Relaxed point defects in Hf2Pt2SnGe (R3m)

Each is one defect in a periodic cell, named by the atoms that it adds and removes. Nearby atoms may have rearranged, and its site needn't be the most stable one. Unless it was free, the lattice is the bulk crystal's, which may come from another functional.

Pt in place of one Sn atom (Ge16Hf32Pt33Sn15, charge -4), relaxed in r2SCAN+rVV10:
96
Lattice="8.7988 -5.08 -7.196 0 10.16 -7.196 8.7988 5.08 7.196" pbc="T T T"
Ge 8.796 2.562 -12.606
Pt 8.799 5.079 -11.88
Hf 6.743 3.888 -10.693
Hf 10.853 3.888 -10.693
Hf 8.798 7.449 -10.697
Sn 8.797 -2.516 -8.989
Sn 6.582 1.268 -8.971
Sn 11.013 1.268 -8.971
Sn 4.387 5.064 -8.971
Pt 8.798 5.071 -9.049
Sn 2.22 8.876 -8.989
Sn 6.605 8.901 -8.971
Sn 10.99 8.901 -8.972
Sn 15.375 8.876 -8.989
Pt 8.797 0.013 -8.037
Pt 6.488 3.745 -7.969
Pt 11.107 3.745 -7.97
Pt 4.41 7.609 -8.039
Pt 13.185 7.609 -8.04
Pt 8.798 7.74 -7.973
Hf 8.797 2.679 -7.239
Hf 6.721 6.272 -7.238
Hf 10.874 6.271 -7.239
Hf 6.606 -1.274 -7.135
Hf 10.989 -1.274 -7.134
Hf 2.202 6.352 -7.134
Hf 15.392 6.352 -7.135
Hf 4.394 10.146 -7.134
Hf 13.201 10.146 -7.134
Hf 8.797 10.205 -7.122
Ge 4.407 -0.016 -5.384
Ge 8.795 -0.007 -5.392
Ge 13.185 -0.016 -5.383
Ge 2.189 3.825 -5.383
Ge 6.575 3.796 -5.394
Ge 11.016 3.796 -5.394
Ge 15.403 3.825 -5.382
Ge 4.39 7.621 -5.392
Ge 8.795 7.638 -5.399
Ge 13.199 7.62 -5.395
Ge 6.579 11.424 -5.385
Ge 11.013 11.424 -5.385
Pt 6.606 -1.293 -4.509
Pt 10.99 -1.293 -4.51
Pt 4.382 2.528 -4.502
Pt 8.798 2.549 -4.543
Pt 13.214 2.528 -4.502
Pt 6.606 6.341 -4.542
Pt 10.989 6.34 -4.543
Pt 2.187 6.365 -4.508
Pt 15.409 6.365 -4.508
Pt 4.376 10.16 -4.508
Pt 8.798 10.172 -4.503
Pt 13.22 10.161 -4.508
Hf 8.797 5.073 -3.674
Hf 6.607 1.257 -3.644
Hf 10.988 1.257 -3.644
Hf 4.397 5.085 -3.642
Hf 13.198 5.086 -3.642
Hf 6.587 8.878 -3.644
Hf 11.009 8.878 -3.644
Hf 4.368 12.675 -3.621
Hf 13.227 12.675 -3.621
Sn 4.401 2.539 -1.788
Sn 8.797 2.542 -1.809
Sn 13.194 2.54 -1.787
Sn 6.603 6.345 -1.809
Sn 10.991 6.345 -1.809
Sn 4.41 10.144 -1.775
Sn 8.798 10.155 -1.789
Pt 2.206 1.272 -0.871
Pt 15.389 1.272 -0.87
Pt 8.797 12.689 -0.871
Pt 6.591 1.286 -0.834
Pt 11.003 1.286 -0.834
Pt 4.413 5.061 -0.833
Pt 8.797 5.076 -0.844
Pt 13.181 5.061 -0.833
Pt 6.619 8.881 -0.833
Pt 10.976 8.882 -0.833
Hf 6.6 3.805 0.052
Hf 10.994 3.805 0.052
Hf 4.444 7.589 0.075
Hf 8.797 7.61 0.053
Hf 13.151 7.589 0.075
Ge 2.179 1.258 1.781
Ge 15.415 1.258 1.782
Ge 8.795 5.076 1.801
Pt 6.591 3.801 2.675
Pt 11.005 3.801 2.675
Pt 8.798 7.624 2.676
Hf 8.798 2.537 3.562
Hf 6.603 6.341 3.562
Hf 10.992 6.341 3.562
Hf 8.798 10.189 3.576
Hf 8.798 5.076 7.165

Pt in place of one Ge atom (Ge15Hf32Pt33Sn16, charge -3, atomic moments summing to 0.7 μB), relaxed in r2SCAN+rVV10:
96
Lattice="8.7988 -5.08 -7.196 0 10.16 -7.196 8.7988 5.08 7.196" pbc="T T T"
Pt 8.797 5.073 -11.749
Hf 8.796 0.07 -10.831
Hf 4.47 7.571 -10.831
Hf 13.123 7.572 -10.831
Sn 8.796 5.074 -9.011
Pt 6.594 3.803 -8.06
Pt 10.997 3.803 -8.06
Pt 8.796 7.614 -8.058
Pt 8.796 0.011 -8.049
Pt 4.412 7.605 -8.049
Pt 13.18 7.606 -8.049
Hf 6.595 -1.281 -7.175
Hf 10.996 -1.282 -7.175
Hf 8.795 2.534 -7.177
Hf 2.191 6.341 -7.176
Hf 6.598 6.34 -7.175
Hf 10.994 6.34 -7.174
Hf 15.4 6.342 -7.177
Hf 4.394 10.154 -7.174
Hf 8.796 10.175 -7.163
Hf 13.198 10.155 -7.174
Ge 8.795 -0.003 -5.425
Ge 6.585 3.8 -5.426
Ge 11.004 3.799 -5.426
Ge 4.394 7.616 -5.423
Ge 8.794 7.63 -5.425
Ge 13.196 7.616 -5.423
Pt 4.391 2.53 -4.555
Pt 8.797 2.523 -4.568
Pt 13.204 2.53 -4.555
Pt 6.588 6.351 -4.566
Pt 11.005 6.35 -4.565
Pt 8.797 10.167 -4.555
Pt 6.631 -1.279 -4.546
Pt 10.963 -1.278 -4.545
Pt 2.21 6.371 -4.548
Pt 15.383 6.371 -4.548
Pt 4.378 10.128 -4.546
Pt 13.215 10.128 -4.546
Hf 8.797 -2.558 -3.653
Hf 6.591 1.261 -3.663
Hf 11.001 1.262 -3.662
Hf 4.393 5.065 -3.662
Hf 8.796 5.07 -3.713
Hf 13.199 5.065 -3.662
Hf 2.191 8.883 -3.655
Hf 6.6 8.888 -3.661
Hf 10.992 8.888 -3.661
Hf 15.402 8.883 -3.655
Sn 6.606 -1.261 -1.806
Sn 10.987 -1.26 -1.805
Sn 4.392 2.533 -1.817
Sn 8.796 2.52 -1.838
Sn 13.2 2.533 -1.816
Sn 2.213 6.344 -1.806
Sn 15.379 6.344 -1.806
Sn 6.582 6.352 -1.834
Sn 11.009 6.351 -1.834
Sn 4.405 10.141 -1.806
Sn 13.186 10.14 -1.806
Sn 8.796 10.163 -1.818
Pt 8.794 5.073 -1.067
Pt 2.19 1.26 -0.87
Pt 6.598 1.272 -0.858
Pt 10.992 1.273 -0.856
Pt 15.402 1.26 -0.87
Pt 4.405 5.073 -0.857
Pt 13.185 5.073 -0.856
Pt 6.603 8.877 -0.857
Pt 10.989 8.877 -0.858
Pt 8.796 12.705 -0.875
Hf 4.416 7.6 0.032
Hf 13.176 7.6 0.033
Hf 8.796 15.232 -0.001
Hf 6.683 3.848 0.084
Hf 10.904 3.849 0.086
Hf 8.795 7.512 0.086
Ge 2.185 1.26 1.76
Ge 6.568 1.265 1.781
Ge 11.022 1.265 1.783
Ge 15.405 1.26 1.76
Ge 4.373 5.056 1.782
Ge 13.218 5.055 1.782
Ge 6.607 8.909 1.784
Ge 10.983 8.909 1.784
Ge 8.795 12.706 1.758
Pt 8.798 5.067 1.851
Pt 6.43 3.717 2.684
Pt 11.163 3.718 2.687
Pt 8.798 7.788 2.689
Hf 8.797 2.635 3.411
Hf 6.679 6.295 3.425
Hf 10.916 6.297 3.428
Sn 6.586 3.8 5.372
Sn 11.008 3.799 5.373
Sn 8.796 7.63 5.374
